Relaxed point defects in Y4Ga2O9 (P21/c)

Each is one defect in a periodic cell, named by the atoms that it adds and removes. Nearby atoms may have rearranged, and its site needn't be the most stable one. Unless it was free, the lattice is the bulk crystal's, which may come from another functional.

O in place of one Ga atom (Ga15O73Y32, charge -5), loosely relaxed in r2SCAN:
120
Lattice="-3.8695 0 -10.7663 7.3795 -10.5874 0.0032 -7.3795 -10.5874 -0.0032" pbc="T T T"
O -4.348 -13.552 -10.536
O -4.584 -2.801 -10.472
O -8.694 -13.41 -10.271
O -1.316 -13.471 -10.24
Y -6.648 -11.88 -10.052
Y -2.962 -11.881 -9.932
Y 0.837 -11.774 -9.915
Y -3.011 -1.276 -9.922
O -1.122 -10.65 -9.768
O -1.043 -7.868 -9.76
O -4.847 -10.589 -9.611
O 2.711 -10.505 -9.629
Ga -6.711 -7.1 -9.632
Ga 0.618 -7.086 -9.575
O -8.505 -10.693 -9.5
Ga -2.745 -7.142 -9.533
Ga -2.685 -17.759 -9.27
O -8.355 -7.94 -9.303
O -2.823 -5.346 -9.153
O -6.705 -5.36 -9.09
O -2.851 -15.989 -8.971
O -6.685 -15.977 -8.836
Y -4.688 -14.774 -8.573
Y -4.751 -4.242 -8.611
Y -1.142 -4.037 -8.36
Y -1.079 -14.646 -8.318
O 0.923 -13.425 -8.263
O -6.384 -13.29 -8.281
O -5.902 -7.838 -8.187
O 1.054 -8.072 -8.071
O -3.117 -13.295 -8.037
O -3.266 -2.674 -8.034
Y -0.987 -9.311 -7.892
O -3 -8.038 -7.923
O -3.15 -18.711 -7.759
O 0.715 -10.825 -7.741
Y -8.59 -9.492 -7.595
Y -4.71 -9.507 -7.579
O -2.749 -10.653 -7.107
O -6.633 -10.617 -7.108
Y 2.375 -9.438 -6.899
Ga -6.75 -12.376 -6.701
Ga 0.656 -12.336 -6.721
O 4.391 -10.629 -6.743
O -4.651 -5.185 -6.556
O -1.086 -2.487 -6.61
O -1.049 -15.977 -6.492
O -4.716 -15.586 -6.498
Ga -2.657 -12.375 -6.496
O -1.16 -5.224 -6.516
O -0.965 -13.166 -6.354
Y -6.476 -6.571 -6.358
Y 0.83 -6.413 -6.362
Ga -2.832 -1.822 -6.447
O -0.855 -7.939 -6.034
Y -2.82 -6.705 -6.039
O -0.607 -18.779 -5.917
Y -3.069 -17.252 -5.947
O -4.904 -8.069 -5.702
O 2.39 -7.689 -5.695
O 1.618 -12.868 -5.296
O 0.614 -10.103 -5.161
O -6.295 -13.029 -5.07
O -3.21 -13.006 -4.891
Y -0.996 -3.898 -4.681
O -2.983 -2.51 -4.742
Y -1.013 -14.755 -4.567
Y 2.671 -14.619 -4.474
Y -4.779 -14.577 -4.389
Ga -0.769 -8.948 -4.409
O 0.896 -16.053 -4.308
Ga -1.093 -19.316 -4.216
O -2.69 -18.468 -4.155
O -2.891 -15.77 -4.22
O -2.658 -8.088 -4.225
O 0.744 -5.292 -4.249
O -2.805 -5.248 -4.224
Ga -4.365 -8.764 -4.092
O -8.344 -10.531 -3.891
O -4.59 -10.531 -3.855
Y 0.894 -11.55 -3.419
Y -6.45 -11.567 -3.237
O -1.221 -10.378 -3.221
O -0.882 -13.064 -3.09
Y -2.874 -11.79 -2.996
Y 4.701 -11.648 -2.98
O 2.841 -10.697 -2.976
O -0.521 -7.865 -2.849
O -0.669 -2.539 -2.835
O -0.406 -18.604 -2.66
O 1.851 -13.581 -2.609
O -4.928 -13.017 -2.631
O -4.759 -7.902 -2.501
Y -2.856 -17.174 -2.392
Y -2.675 -6.584 -2.442
Y 0.954 -16.958 -2.175
Y 0.919 -6.426 -2.155
O -0.928 -15.7 -2.087
O 2.675 -7.682 -2.077
O 2.78 -5.053 -1.917
O -1.036 -5.23 -1.658
O 2.933 -15.933 -1.595
Ga -0.98 -13.98 -1.468
O 4.465 -13.249 -1.362
Ga -1.23 -3.463 -1.334
Ga 2.834 -14.137 -1.165
Ga -4.416 -14.012 -1.177
O -2.706 -13.289 -1.143
O 0.775 -10.768 -1.143
O -6.378 -10.62 -1.138
O -2.974 -10.547 -1.061
O 4.811 -10.441 -1.057
Y 2.705 -9.548 -1.072
Y -0.966 -9.388 -1.096
Y -0.786 -19.786 -0.707
Y -4.634 -9.171 -0.578
O -2.641 -7.827 -0.534
O -2.107 -18.002 -0.397
O 0.34 -7.735 -0.28
O 0.857 -18.3 -0.223

O in place of one Ga atom (Ga15O73Y32, charge +2, atomic moments summing to 0.9 μB), loosely relaxed in r2SCAN:
120
Lattice="-3.8695 0 -10.7663 7.3795 -10.5874 0.0032 -7.3795 -10.5874 -0.0032" pbc="T T T"
O -4.442 -13.389 -10.509
O -4.456 -2.819 -10.469
O -1.302 -13.4 -10.261
Y -6.316 -11.995 -10.126
Y 0.69 -11.918 -10.103
O -8.486 -12.411 -9.804
Y -2.905 -11.841 -9.846
Y -3.239 -1.197 -9.703
O -8.409 -10.895 -9.6
O -1.045 -10.625 -9.618
O -4.711 -10.464 -9.626
O 2.424 -10.428 -9.594
O -8.46 -8.169 -9.626
O -1.079 -7.875 -9.57
Ga -6.829 -7.177 -9.622
Ga 0.593 -7.064 -9.614
Ga -2.74 -7.067 -9.458
Ga -2.708 -17.814 -9.436
O -2.769 -5.269 -9.227
O -2.763 -16.032 -9.082
O -6.677 -15.923 -9.054
O -6.702 -5.434 -9.071
Y -4.658 -14.858 -8.653
Y -4.73 -4.284 -8.627
Y -1.08 -14.684 -8.391
Y -1.071 -4.013 -8.362
O 1.008 -13.316 -8.307
O -6.277 -13.351 -8.246
O -3.185 -13.327 -8.066
O -6.332 -8.047 -8.077
O 1.097 -7.985 -8.097
O -3.207 -2.81 -8.039
O -3.13 -7.95 -7.874
O -3.063 -18.654 -7.822
Y -1.019 -9.347 -7.76
Y -8.361 -9.409 -7.679
Y -4.75 -9.496 -7.546
Y 2.557 -9.477 -7.469
O 4.509 -10.74 -7.261
O -6.615 -10.666 -7.065
O -2.81 -10.655 -7.101
O 0.696 -10.637 -7.018
Ga -6.661 -12.432 -6.688
Ga 0.647 -12.421 -6.719
O -4.651 -15.821 -6.556
O -1.034 -13.198 -6.57
O -1.102 -5.316 -6.594
O -0.993 -2.562 -6.556
Ga -2.71 -1.833 -6.555
O -1.037 -15.979 -6.537
Ga -2.711 -12.393 -6.539
O -4.67 -5.248 -6.534
Y -6.504 -6.584 -6.288
Y 0.829 -6.536 -6.334
Y -2.847 -17.228 -6.089
Y -2.878 -6.642 -6.037
O -0.781 -18.736 -5.884
O -0.832 -8.063 -5.897
O -5.056 -8.185 -5.64
O 2.294 -8.078 -5.64
O 1.173 -13.079 -5.101
O -6.161 -13.017 -5.022
O -3.118 -13.038 -4.865
O -3.073 -2.468 -4.885
Y -0.936 -14.555 -4.723
Y -0.997 -3.947 -4.709
Y -4.693 -14.68 -4.61
Y 2.659 -14.625 -4.473
O -2.766 -15.821 -4.256
Ga -1.163 -8.813 -4.258
O 0.785 -5.366 -4.299
Ga -1.145 -19.392 -4.221
O -2.825 -18.604 -4.231
O 0.822 -15.981 -4.238
O -2.849 -8.031 -4.168
O -2.785 -5.231 -4.233
Ga -4.524 -8.804 -4.023
Ga 2.841 -8.689 -4.018
O -8.409 -10.529 -3.661
O -1.045 -10.54 -3.698
O 2.76 -10.457 -3.654
O -4.622 -10.526 -3.406
Y -6.561 -11.658 -3.171
Y 0.909 -11.662 -3.234
Y -2.777 -11.831 -2.972
Y 4.478 -11.806 -2.997
O -0.77 -13.17 -2.916
O -0.773 -2.582 -2.903
O -0.688 -18.439 -2.711
O 2.43 -13.153 -2.681
O -0.632 -7.895 -2.749
O -5.034 -13.411 -2.596
O -4.872 -7.867 -2.455
O 2.585 -7.692 -2.456
Y -2.653 -17.141 -2.436
Y -2.801 -6.526 -2.367
Y 0.756 -6.373 -2.203
Y 0.867 -16.951 -2.119
O 2.73 -4.965 -1.989
O -1.014 -15.834 -1.655
O 2.802 -15.805 -1.728
O -1.061 -5.232 -1.678
O -4.823 -14.255 -1.503
Ga -1.185 -14.071 -1.345
Ga -1.125 -3.467 -1.317
Ga 2.906 -14.081 -1.16
O -2.836 -13.264 -1.175
O 4.584 -13.274 -1.189
O 4.526 -10.499 -1.164
O -6.51 -10.717 -1.061
O 0.962 -10.654 -1.144
O -2.746 -10.533 -1.12
Y -0.948 -19.882 -0.875
Y -0.869 -9.294 -0.902
Y -4.636 -9.386 -0.842
Y 2.732 -9.211 -0.689
O -2.547 -7.78 -0.526
O 4.807 -7.734 -0.515
O 0.562 -18.36 -0.289
O 0.614 -7.727 -0.318

O in place of one Ga atom (Ga15O73Y32, charge -2, atomic moments summing to 0.9 μB), loosely relaxed in r2SCAN:
120
Lattice="-3.8695 0 -10.7663 7.3795 -10.5874 0.0032 -7.3795 -10.5874 -0.0032" pbc="T T T"
O -4.49 -13.458 -10.481
O -4.522 -2.833 -10.469
O -1.325 -13.424 -10.273
Y -6.692 -12.04 -10.173
Y 0.823 -11.939 -10.113
Y -2.856 -1.385 -10.065
O -8.51 -13.237 -9.976
Y -2.993 -11.888 -9.887
O -1.04 -10.698 -9.577
O -8.447 -10.567 -9.634
O -4.76 -10.486 -9.603
O 2.593 -10.522 -9.634
O -8.44 -7.82 -9.559
Ga -6.752 -7.053 -9.591
Ga 0.621 -7.108 -9.586
O -1.071 -7.883 -9.526
Ga -2.749 -17.676 -9.415
Ga -2.758 -7.105 -9.41
O -2.839 -5.325 -9.102
O -2.811 -15.913 -9.047
O -6.634 -5.327 -9.036
O -6.612 -16.003 -8.92
Y -4.689 -14.783 -8.555
Y -4.693 -4.173 -8.584
Y -1.082 -14.62 -8.365
Y -1.059 -4.044 -8.404
O 0.958 -13.293 -8.285
O -6.273 -13.283 -8.212
O 1.126 -8.081 -8.113
O -6.256 -8.009 -8.095
O -3.172 -13.265 -8.031
O -3.266 -2.606 -8.049
O -3.092 -18.62 -7.866
Y -8.376 -9.381 -7.756
O -3.106 -8.02 -7.838
Y -1.003 -9.395 -7.734
Y 2.651 -9.56 -7.532
Y -4.766 -9.541 -7.522
O -2.816 -10.637 -6.961
O 0.746 -10.643 -7.003
O -6.642 -10.637 -6.942
O 4.619 -10.576 -6.901
Ga 0.646 -12.413 -6.689
O -1.01 -15.952 -6.58
Ga -6.68 -12.427 -6.633
O -1.007 -2.588 -6.572
O -4.63 -15.832 -6.482
O -1.044 -13.16 -6.518
Ga -2.743 -12.391 -6.454
O -1.101 -5.388 -6.545
O -4.65 -5.214 -6.515
Ga -2.683 -1.764 -6.529
Y -6.497 -6.558 -6.305
Y 0.867 -6.549 -6.344
Y -2.838 -17.228 -6.068
Y -2.864 -6.652 -6.036
O -0.794 -18.665 -5.89
O -0.782 -8.11 -5.889
O 2.348 -8.119 -5.68
O -5.036 -8.114 -5.649
O 1.202 -13.111 -5.108
O -6.203 -13.118 -4.995
O -3.064 -2.525 -4.898
O -3.121 -13.104 -4.801
Y -0.926 -14.566 -4.707
Y -0.969 -3.984 -4.734
Y 2.689 -14.647 -4.465
O -2.641 -15.864 -4.314
Y -4.677 -14.802 -4.316
O 0.725 -5.442 -4.325
Ga -1.161 -19.388 -4.245
O -2.843 -18.602 -4.177
O 0.84 -15.994 -4.247
Ga -1.123 -8.809 -4.229
O -2.82 -8.044 -4.189
O -2.789 -5.258 -4.217
Ga 2.862 -8.815 -4.077
Ga -4.516 -8.784 -4.037
O -8.454 -10.55 -3.762
O 2.799 -10.603 -3.82
O -4.623 -10.563 -3.723
O -0.992 -10.554 -3.731
Y 0.931 -11.689 -3.238
Y -6.55 -11.597 -3.239
Y -2.784 -11.768 -2.993
Y 4.515 -11.843 -3.025
O -0.837 -2.548 -2.955
O -0.691 -13.194 -2.936
O -0.586 -18.531 -2.726
O 2.444 -13.186 -2.676
O -0.664 -7.911 -2.695
O -5.031 -13.199 -2.531
O 2.456 -8.049 -2.453
O -4.836 -7.853 -2.468
Y -2.808 -17.082 -2.422
Y -2.735 -6.549 -2.381
O 2.792 -5.341 -2.386
Y 0.836 -16.959 -2.157
Y 0.897 -6.376 -2.203
O -1.045 -15.821 -1.702
O 2.811 -15.835 -1.718
O -1.011 -5.245 -1.712
O -5.957 -13.412 -1.544
Ga -1.226 -14.046 -1.355
Ga -1.068 -3.478 -1.359
O -2.801 -13.131 -1.319
Ga 2.927 -14.111 -1.153
O 4.599 -13.307 -1.196
O -6.433 -10.555 -1.2
O 4.555 -10.512 -1.164
O -2.825 -10.417 -1.178
O 0.955 -10.702 -1.14
Y -0.903 -19.878 -0.86
Y -0.885 -9.316 -0.851
Y 2.735 -9.263 -0.628
Y -4.616 -9.198 -0.647
O -2.516 -7.735 -0.474
O 4.801 -7.746 -0.503
O 0.56 -18.293 -0.26
O 0.617 -7.76 -0.266

O in place of one Ga atom (Ga15O73Y32, charge -4, atomic moments summing to 0.8 μB), loosely relaxed in r2SCAN:
120
Lattice="-3.8695 0 -10.7663 7.3795 -10.5874 0.0032 -7.3795 -10.5874 -0.0032" pbc="T T T"
O -4.362 -13.54 -10.532
O -4.535 -2.772 -10.464
O -8.698 -13.387 -10.26
O -1.313 -13.449 -10.228
Y -6.641 -11.885 -10.072
Y -2.974 -11.883 -9.912
Y 0.819 -11.795 -9.944
Y -3.006 -1.244 -9.858
O -1.107 -10.658 -9.765
O -1.067 -7.872 -9.787
O -4.85 -10.571 -9.62
Ga -6.708 -7.099 -9.634
Ga 0.59 -7.077 -9.606
O -8.467 -10.674 -9.533
O 2.675 -10.464 -9.535
Ga -2.755 -7.135 -9.528
Ga -2.679 -17.736 -9.312
O -8.362 -7.923 -9.344
O -2.808 -5.341 -9.166
O -6.692 -5.355 -9.118
O -2.85 -15.968 -9.033
O -6.691 -15.983 -8.845
Y -4.697 -14.79 -8.575
Y -4.727 -4.255 -8.636
Y -1.127 -4.047 -8.36
Y -1.093 -14.68 -8.34
O 0.946 -13.429 -8.304
O -6.378 -13.29 -8.294
O -5.974 -7.868 -8.16
O 1.021 -8.078 -8.115
O -3.142 -13.31 -8.046
O -3.255 -2.696 -8.02
Y -1.024 -9.306 -7.928
O -3.017 -8.025 -7.918
O -3.138 -18.689 -7.805
O 0.644 -10.81 -7.566
Y -8.516 -9.456 -7.632
Y -4.718 -9.509 -7.574
Y 2.464 -9.457 -7.15
O -2.759 -10.669 -7.122
O -6.623 -10.627 -7.091
O 4.464 -10.643 -6.874
Ga 0.669 -12.442 -6.761
Ga -6.728 -12.391 -6.703
O -4.664 -5.183 -6.566
O -1.057 -2.521 -6.6
O -1.069 -15.999 -6.503
O -4.719 -15.654 -6.502
Ga -2.661 -12.395 -6.516
O -1.148 -5.262 -6.517
Ga -2.779 -1.816 -6.463
O -0.976 -13.212 -6.402
Y 0.834 -6.466 -6.365
Y -6.491 -6.57 -6.331
O -0.877 -7.999 -6.031
Y -2.844 -6.686 -6.036
O -0.662 -18.758 -5.898
Y -3.045 -17.31 -5.926
O 2.391 -7.81 -5.757
O -4.919 -8.073 -5.697
O 1.534 -12.831 -5.239
O -6.27 -13.041 -5.072
O 0.873 -9.792 -4.957
O -3.171 -13.042 -4.897
O -2.995 -2.482 -4.762
Y -0.986 -3.919 -4.683
Y -1.044 -14.743 -4.58
Y 2.667 -14.599 -4.487
Y -4.775 -14.598 -4.4
O 0.883 -16.021 -4.301
Ga -0.829 -8.83 -4.348
Ga -1.125 -19.338 -4.202
O -2.898 -15.798 -4.223
O -2.692 -8.035 -4.201
O 0.751 -5.326 -4.248
O -2.813 -5.222 -4.215
O -2.73 -18.503 -4.125
Ga -4.383 -8.758 -4.084
O -8.349 -10.549 -3.882
O -4.585 -10.529 -3.838
O -1.166 -10.415 -3.396
Y 0.941 -11.583 -3.325
Y -6.45 -11.577 -3.229
O -0.856 -13.077 -3.056
Y -2.866 -11.802 -3.02
Y 4.707 -11.667 -2.967
O 2.861 -10.681 -2.95
O -0.577 -7.835 -2.783
O -0.673 -2.554 -2.845
O -0.432 -18.607 -2.658
O 1.951 -13.527 -2.613
O -4.92 -13.023 -2.648
O -4.778 -7.893 -2.499
Y -2.869 -17.179 -2.388
Y -2.701 -6.548 -2.41
Y 0.933 -16.962 -2.174
O -0.948 -15.716 -2.068
O 2.643 -7.674 -2.075
Y 0.907 -6.407 -2.122
O 2.765 -5.049 -1.898
O 2.906 -15.922 -1.572
O -1.041 -5.215 -1.63
Ga -1.016 -14.004 -1.448
O 4.496 -13.231 -1.288
Ga -1.196 -3.445 -1.312
Ga -4.441 -14 -1.17
O -2.725 -13.286 -1.151
Ga 2.86 -14.131 -1.143
O 0.776 -10.766 -1.139
O -6.395 -10.633 -1.112
O -2.932 -10.538 -1.112
Y 2.713 -9.525 -1.061
Y -0.956 -9.372 -1.069
O 4.817 -10.453 -1.037
Y -0.788 -19.79 -0.711
Y -4.629 -9.176 -0.597
O -2.642 -7.834 -0.534
O -2.125 -18.022 -0.411
O 0.306 -7.721 -0.257
O 0.848 -18.31 -0.246

Y in place of one O atom (Ga16O71Y33, charge +1), loosely relaxed in r2SCAN:
120
Lattice="-3.8695 0 -10.7663 7.3795 -10.5874 0.0032 -7.3795 -10.5874 -0.0032" pbc="T T T"
O -4.3 -13.879 -10.515
O -4.369 -2.733 -10.459
O -1.593 -13.879 -10.392
O -8.651 -13.378 -10.24
Y -6.656 -11.958 -10.08
Y 0.954 -11.731 -9.958
Y -3.002 -12.007 -9.91
Y -2.901 -1.206 -9.802
O -1.107 -10.832 -9.695
O -4.811 -10.644 -9.662
O -1.03 -7.99 -9.679
Ga -7.256 -6.881 -9.687
O -8.325 -10.689 -9.571
O 2.688 -10.39 -9.564
Ga -2.693 -7.137 -9.486
Ga 0.604 -7.074 -9.541
Ga -2.295 -18.162 -9.387
O -2.729 -5.345 -9.229
O -6.688 -15.949 -8.909
O -2.984 -16.13 -8.776
O -6.426 -5.453 -8.586
Y -4.596 -4.226 -8.633
Y -0.909 -14.738 -8.38
O 0.999 -13.357 -8.385
Y -4.787 -14.835 -8.3
O -6.387 -13.285 -8.264
O -6.539 -8.119 -8.286
Y -1.08 -4.06 -8.339
O -3.3 -13.247 -8.044
O 1.081 -8.003 -8.031
O -3.15 -2.692 -8.024
O -3.102 -7.99 -7.909
Y -1.052 -9.397 -7.814
O -3.067 -18.639 -7.657
Y -4.822 -9.469 -7.66
Y -8.355 -9.435 -7.649
O 0.732 -10.726 -7.405
Y 2.63 -9.468 -7.435
O -2.851 -10.604 -7.065
O -6.571 -10.655 -6.952
O 4.555 -10.673 -7.026
Ga 0.662 -12.426 -6.802
O -1.044 -15.904 -6.557
O -1.033 -13.149 -6.648
Ga -6.683 -12.423 -6.637
Ga -2.733 -12.349 -6.544
Y -6.451 -6.515 -6.545
O -1.072 -5.371 -6.488
O -4.499 -5.161 -6.53
O -0.99 -2.6 -6.525
Ga -2.664 -1.8 -6.482
O -4.717 -15.855 -6.326
Y 0.797 -6.622 -6.198
Y -2.797 -17.115 -6.122
Y -2.863 -6.66 -6.037
O -0.708 -18.626 -5.854
O -0.875 -8.158 -5.934
O -4.975 -8.064 -5.777
O 2.002 -8.375 -5.508
O 1.241 -12.96 -5.169
O -6.19 -13.15 -5.038
O -3.054 -13.122 -4.903
Y -0.97 -14.501 -4.786
O -3.02 -2.461 -4.821
Y -0.97 -3.968 -4.663
Y 2.717 -14.593 -4.554
O 0.846 -15.915 -4.487
Ga -1.248 -19.451 -4.316
O -2.904 -18.568 -4.304
Y -4.711 -14.683 -4.307
O -2.684 -15.788 -4.165
Ga -4.461 -8.847 -4.204
Ga -1.132 -8.811 -4.24
O -2.813 -8.016 -4.174
O -2.789 -5.232 -4.152
O 0.764 -5.417 -4.146
Ga 2.825 -8.729 -3.959
O -8.454 -10.619 -3.902
O -4.581 -10.597 -3.83
O -1.026 -10.552 -3.733
Y 0.921 -11.661 -3.257
O 2.814 -10.43 -3.319
Y -6.481 -11.642 -3.234
Y -2.853 -11.83 -3.055
O -0.738 -13.161 -2.956
Y 4.592 -11.777 -2.941
O -0.762 -2.571 -2.846
O -0.781 -18.596 -2.736
Y 0.862 -17.2 -2.742
O 2.51 -13.119 -2.731
O -0.673 -7.895 -2.689
O -4.934 -13.084 -2.619
O -4.854 -7.992 -2.591
Y -2.751 -17.144 -2.387
O 2.595 -7.789 -2.369
Y -2.787 -6.574 -2.349
Y 0.819 -6.378 -2.077
O 2.58 -15.802 -1.867
O -0.731 -15.867 -1.765
O 2.8 -5.152 -1.843
O -1.083 -5.24 -1.546
Ga -1.131 -14.113 -1.443
Ga 3.037 -14.086 -1.29
Ga -1.085 -3.447 -1.255
O -2.746 -13.341 -1.18
O -2.832 -10.589 -1.187
Ga -4.476 -14.065 -1.132
O 0.856 -10.772 -1.143
O -6.427 -10.591 -1.138
O 4.709 -10.403 -1.073
O 4.61 -13.218 -1.028
Y -0.966 -9.342 -0.86
Y 2.668 -9.428 -0.778
Y -0.798 -19.715 -0.735
Y -4.584 -9.308 -0.717
O -2.727 -7.876 -0.475
O 0.741 -17.952 -0.395
O 5.055 -7.521 -0.427
O 0.563 -7.844 -0.282
Y 0.954 -15.727 -0.083

Y in place of one O atom (Ga16O71Y33, charge +3), loosely relaxed in r2SCAN:
120
Lattice="-3.8695 0 -10.7663 7.3795 -10.5874 0.0032 -7.3795 -10.5874 -0.0032" pbc="T T T"
O -4.274 -2.995 -10.618
O -4.446 -13.312 -10.453
O -1.34 -13.313 -10.284
O -8.665 -13.506 -10.242
Y 0.714 -11.884 -10.176
Y -6.575 -11.927 -10.09
Y -2.896 -1.352 -10.037
O 2.618 -10.577 -9.851
Y -2.981 -11.78 -9.629
O -8.408 -10.687 -9.638
O -0.99 -10.615 -9.582
O -1.051 -7.847 -9.568
Ga -6.82 -7.082 -9.594
Ga 0.673 -7.114 -9.576
Ga -2.775 -17.702 -9.498
O -4.876 -10.473 -9.499
O -8.482 -7.908 -9.522
Ga -2.735 -7.119 -9.332
O -2.859 -15.936 -9.151
O -6.653 -15.979 -8.999
O -6.685 -5.384 -8.977
O -2.832 -5.427 -8.711
Y -4.698 -4.205 -8.728
Y -4.722 -14.828 -8.585
Y -1.138 -14.663 -8.453
O 0.981 -13.36 -8.478
O -6.384 -13.308 -8.288
Y -1.046 -4.095 -8.345
O -6.244 -8.026 -8.113
O -3.27 -2.627 -8.122
O -3.183 -13.398 -7.991
Y 2.752 -9.564 -7.979
O 1.129 -8.048 -8.016
O -3.175 -18.54 -7.873
Y -8.361 -9.392 -7.759
Y -1.042 -9.323 -7.82
O -3.017 -8.09 -7.762
Y -4.798 -9.514 -7.419
O 0.891 -10.745 -7.275
O -2.798 -10.749 -7.24
O 4.554 -10.595 -7.09
Ga 0.731 -12.577 -6.888
O -6.679 -10.654 -6.912
Ga -6.747 -12.454 -6.691
O -1.093 -15.883 -6.559
O -0.968 -13.176 -6.593
O -4.793 -5.038 -6.564
O -1.063 -2.653 -6.556
Ga -2.714 -1.767 -6.599
O -4.689 -15.904 -6.481
Ga -2.685 -12.424 -6.512
O -1.033 -5.484 -6.463
Y -6.567 -6.471 -6.374
Y 0.846 -6.578 -6.223
Y -3.074 -6.425 -6.183
Y -2.795 -17.152 -6.098
O -0.819 -18.629 -5.935
O -0.383 -8.563 -5.74
O -5.051 -7.953 -5.687
Y 0.932 -10.327 -5.158
O -6.191 -13.146 -5.104
O 1.255 -12.646 -5.128
O -3.025 -13.096 -4.856
O -3.144 -2.341 -4.921
Y -1.039 -14.527 -4.688
Y -0.98 -4.02 -4.65
Y 2.612 -14.47 -4.558
Y -4.718 -14.667 -4.388
O -2.793 -7.917 -4.361
Ga -1.21 -19.315 -4.286
O -2.922 -18.57 -4.28
O 0.794 -15.833 -4.254
O -2.932 -5.141 -4.286
O -2.753 -15.814 -4.218
O 0.81 -5.429 -4.245
Ga -1.226 -8.776 -4.098
Ga -4.493 -8.7 -4.121
Ga 2.682 -8.503 -4.11
O -4.515 -10.497 -3.898
O -0.828 -10.583 -3.778
O -8.436 -10.399 -3.566
O 2.496 -10.442 -3.559
Y -6.441 -11.61 -3.36
Y 4.506 -11.761 -3.051
Y -2.884 -11.819 -2.988
O -0.794 -2.463 -3.008
O -0.714 -18.348 -2.791
O -0.791 -13.206 -2.847
O -4.931 -13.058 -2.675
O 2.452 -13.244 -2.637
Y 0.873 -11.828 -2.6
O -0.726 -7.916 -2.588
O -4.832 -7.853 -2.528
Y -2.755 -17.11 -2.367
O 2.593 -7.787 -2.363
Y -2.818 -6.483 -2.416
Y 0.856 -16.922 -2.18
Y 0.833 -6.371 -2.147
O -1.059 -5.163 -1.969
O 2.763 -5.134 -1.899
O -1.026 -15.855 -1.56
O 2.814 -15.881 -1.547
Ga -1.085 -3.428 -1.459
O -6.357 -10.671 -1.259
Ga -4.481 -14.06 -1.183
Ga -1.144 -14.097 -1.237
O -2.798 -13.278 -1.176
O 4.62 -13.269 -1.206
O -2.763 -10.475 -1.19
O 4.501 -10.497 -1.21
Y -0.868 -19.945 -1.123
Ga 2.97 -14.14 -1.096
O 0.906 -10.571 -0.87
Y -4.642 -9.217 -0.68
Y -0.948 -9.204 -0.672
Y 2.785 -9.208 -0.667
O 4.893 -7.812 -0.464
O -2.627 -7.708 -0.507
O 0.63 -18.431 -0.344
O 0.496 -7.567 -0.187

Y in place of one O atom (Ga16O71Y33, charge +5), loosely relaxed in r2SCAN:
120
Lattice="-3.8695 0 -10.7663 7.3795 -10.5874 0.0032 -7.3795 -10.5874 -0.0032" pbc="T T T"
O -4.429 -13.446 -10.473
O -4.181 -7.587 -10.456
O -4.498 -2.779 -10.466
Y -1.143 -16.853 -10.381
O -1.376 -13.55 -10.226
O -8.683 -13.341 -10.247
Y -6.62 -11.916 -10.081
Y 0.872 -11.938 -10.056
Y -2.977 -11.884 -9.859
Ga 0.577 -7.021 -9.762
Y -2.942 -1.243 -9.841
O -1.014 -10.718 -9.654
O -8.424 -10.485 -9.686
O -4.821 -10.537 -9.657
Ga -5.876 -7.192 -9.746
O 2.624 -10.491 -9.586
O -1.086 -7.924 -9.608
Ga -2.76 -7.131 -9.323
O -6.659 -5.512 -9.291
Ga -3.626 -17.811 -9.222
O -2.875 -16.092 -9.147
O -6.759 -15.924 -9.115
O -2.829 -5.36 -9.05
O 2.005 -7.653 -8.67
Y -4.717 -4.194 -8.651
Y -4.757 -14.802 -8.621
Y -1.112 -4.067 -8.4
O 0.919 -13.367 -8.262
O -6.359 -13.315 -8.303
Y -1.14 -14.465 -8.213
O -6.457 -8.064 -8.225
O -3.163 -13.379 -8.02
O -3.256 -2.713 -8.049
O -2.784 -18.666 -7.849
Y -1.173 -9.494 -7.758
O -3.061 -8.076 -7.771
Y -8.356 -9.463 -7.667
Y -4.816 -9.53 -7.586
Y 2.705 -9.555 -7.51
O -2.918 -10.718 -7.178
O 0.756 -10.577 -7.24
O 4.564 -10.685 -7.091
O -6.612 -10.687 -7.026
Ga -6.713 -12.459 -6.71
Ga 0.675 -12.319 -6.737
O -1.078 -15.907 -6.558
O -4.716 -5.243 -6.596
O -1.033 -2.601 -6.618
O -4.659 -15.814 -6.524
O -1.027 -13.033 -6.471
Ga -2.784 -12.396 -6.507
O -1.053 -5.386 -6.522
Ga -2.714 -1.822 -6.54
Y -6.571 -6.576 -6.342
Y 0.888 -6.503 -6.231
Y -2.905 -6.585 -6.097
Y -2.834 -17.251 -6.001
O -0.612 -8.211 -5.939
O -0.818 -18.67 -5.824
O -5.094 -8.149 -5.726
O 2.412 -8.125 -5.697
O 1.296 -12.891 -5.151
O -6.234 -13.118 -5.09
O -3.12 -13.06 -4.863
O -3.027 -2.503 -4.88
Y -1.017 -14.531 -4.693
Y -1.015 -3.928 -4.742
Y 2.649 -14.558 -4.621
Y -4.717 -14.616 -4.459
O 0.796 -15.927 -4.327
O -2.788 -8.035 -4.325
Ga -1.177 -19.426 -4.187
O -2.781 -15.803 -4.22
Ga -1.084 -8.785 -4.245
O 0.798 -5.421 -4.247
O -2.859 -5.223 -4.23
O -2.845 -18.567 -4.058
Ga -4.506 -8.745 -4.121
Ga 2.828 -8.719 -3.997
O -8.442 -10.61 -3.825
O -0.991 -10.476 -3.555
O 2.827 -10.457 -3.452
O -4.599 -10.418 -3.398
Y -6.503 -11.707 -3.26
Y 0.934 -11.681 -3.235
Y -2.826 -11.862 -2.989
Y 4.59 -11.834 -3.028
O -0.756 -13.175 -2.917
O -0.76 -2.63 -2.901
O -0.538 -18.603 -2.664
O 2.363 -13.277 -2.729
O -4.944 -13.16 -2.676
O -0.744 -7.844 -2.634
O -4.822 -7.747 -2.578
Y -2.742 -6.572 -2.496
Y 0.79 -16.952 -2.389
O 2.353 -7.86 -2.394
Y -2.845 -17.042 -2.344
Y 0.791 -6.265 -2.209
O -1.023 -15.87 -1.667
O 2.742 -5.208 -1.69
O -1.111 -5.266 -1.604
O 2.738 -15.861 -1.487
Ga -1.093 -14.083 -1.325
Ga -1.15 -3.478 -1.307
Ga 2.875 -14.026 -1.172
O -2.774 -13.313 -1.178
O 4.552 -13.273 -1.187
O -6.512 -10.745 -1.159
O -2.752 -10.563 -1.165
Ga -4.478 -14.059 -1.138
O 0.963 -10.66 -1.103
O 4.727 -10.57 -1.136
Y -4.669 -9.482 -1.017
Y -0.882 -9.475 -0.98
Y -0.85 -19.916 -0.827
Y 2.917 -9.432 -0.797
O 4.791 -7.826 -0.598
O -3.115 -7.717 -0.394
O 0.989 -18.349 -0.103
